Relaxed point defects in Rb3AuS4Ac2 (P2/m)

Each is one defect in a periodic cell, named by the atoms that it adds and removes. Nearby atoms may have rearranged, and its site needn't be the most stable one. Unless it was free, the lattice is the bulk crystal's, which may come from another functional.

One S vacancy (Ac16Au8Rb24S31), relaxed in r2SCAN:
79
Lattice="7.708 -4.4988 0.0021 7.708 4.4988 0.0021 -2.5563 0 39.9707" pbc="T T T"
Rb 5.02 -2.235 0.616
Rb 5.043 2.264 0.629
Au 8.847 2.264 2.008
Au 8.789 -2.235 2.06
Au 2.873 0.034 2.277
Au 10.581 -0.004 2.279
Rb -0.046 -0.053 4.367
Rb 7.662 0.082 4.369
Rb 3.748 -2.235 4.632
Rb 3.622 2.264 4.698
S 5.117 0.011 6.868
S 12.825 0.018 6.871
S 8.968 2.264 6.878
Ac 6.405 -2.235 8.405
Ac 2.548 -0.005 8.445
Ac 10.256 0.035 8.447
Ac 6.395 2.264 8.414
S 3.834 -2.235 9.981
S -0.031 0.023 9.988
S 7.677 0.007 9.991
S 3.806 2.264 9.988
Rb 8.953 -2.235 12.274
Rb 5.108 0.018 12.275
Rb 12.816 0.012 12.277
Rb 8.953 2.264 12.28
S 6.383 -2.235 14.545
S 2.53 0.014 14.542
S 10.238 0.015 14.544
S 6.385 2.264 14.543
Ac 3.807 -2.235 16.118
Ac -0.047 0.015 16.118
Ac 7.661 0.015 16.12
Ac 3.807 2.264 16.117
S 8.938 -2.235 17.687
S 5.084 0.015 17.686
S 12.792 0.014 17.688
S 8.938 2.264 17.688
Rb 6.363 -2.235 19.971
Rb 2.508 0.015 19.969
Rb 10.216 0.015 19.971
Rb 6.363 2.264 19.971
S 3.785 -2.235 22.237
S -0.067 0.015 22.238
S 7.641 0.015 22.24
S 3.785 2.264 22.237
Ac 8.917 -2.235 23.816
Ac 5.062 0.015 23.812
Ac 12.77 0.015 23.814
Ac 8.917 2.264 23.816
S 6.337 -2.235 25.38
S 2.486 0.015 25.383
S 10.194 0.015 25.385
S 6.337 2.264 25.38
Rb 3.765 -2.235 27.668
Rb -0.101 0.015 27.661
Rb 7.607 0.015 27.663
Rb 3.765 2.264 27.668
S 8.875 -2.235 29.924
S 5.042 0.015 29.945
S 12.75 0.015 29.947
S 8.875 2.264 29.924
Ac 6.317 -2.235 31.523
Ac 2.447 0.015 31.495
Ac 10.155 0.015 31.497
Ac 6.317 2.264 31.523
S 3.716 -2.235 33.046
S 3.716 2.264 33.046
S -0.11 0.015 33.106
S 7.598 0.015 33.109
Rb 4.957 0.015 35.261
Rb 12.665 0.015 35.263
Rb 8.971 -2.235 35.483
Rb 8.968 2.264 35.486
Au 4.163 -2.235 37.645
Au 4.174 2.264 37.649
Au 2.39 0.018 37.86
Au 10.098 0.011 37.862
Rb -1.367 0.026 39.278
Rb 6.341 0.004 39.28
